Relaxed crystal structures

Be2SiO4 (P21/m), relaxed in r2SCAN:
{"group": "P2_1/m", "cell": {"a": 7.382, "b": 2.755, "c": 7.269, "beta": 119.06}, "sites": [["Si", "2e", 0.1933, 0.25, 0.7773], ["Be", "2e", 0.3007, 0.25, 0.438], ["Be", "2e", 0.6082, 0.25, 0.8206], ["O", "2e", 0.3217, 0.25, 0.032], ["O", "2e", 0.947, 0.25, 0.2985], ["O", "2e", 0.6874, 0.25, 0.655], ["O", "2e", 0.3483, 0.25, 0.6797]]}

Be2SiO2NF (P21/m), relaxed in r2SCAN:
{"group": "P2_1/m", "cell": {"a": 7.213, "b": 2.821, "c": 6.962, "beta": 117.12}, "sites": [["Si", "2e", 0.1677, 0.25, 0.7887], ["Be", "2e", 0.2237, 0.25, 0.4168], ["Be", "2e", 0.573, 0.25, 0.8218], ["O", "2e", 0.3424, 0.25, 0.0503], ["N", "2e", 0.9744, 0.25, 0.2716], ["F", "2e", 0.676, 0.25, 0.6434], ["O", "2e", 0.3269, 0.25, 0.6718]]}

Be2CO4 (I-42d), relaxed in r2SCAN:
{"group": "I-42d", "cell": {"a": 5.924, "c": 5.497}, "sites": [["Be", "8d", 0.1531, 0.25, 0.125], ["C", "4b", 0, 0, 0.5], ["O", "16e", 0.3075, 0.4793, 0.147]]}
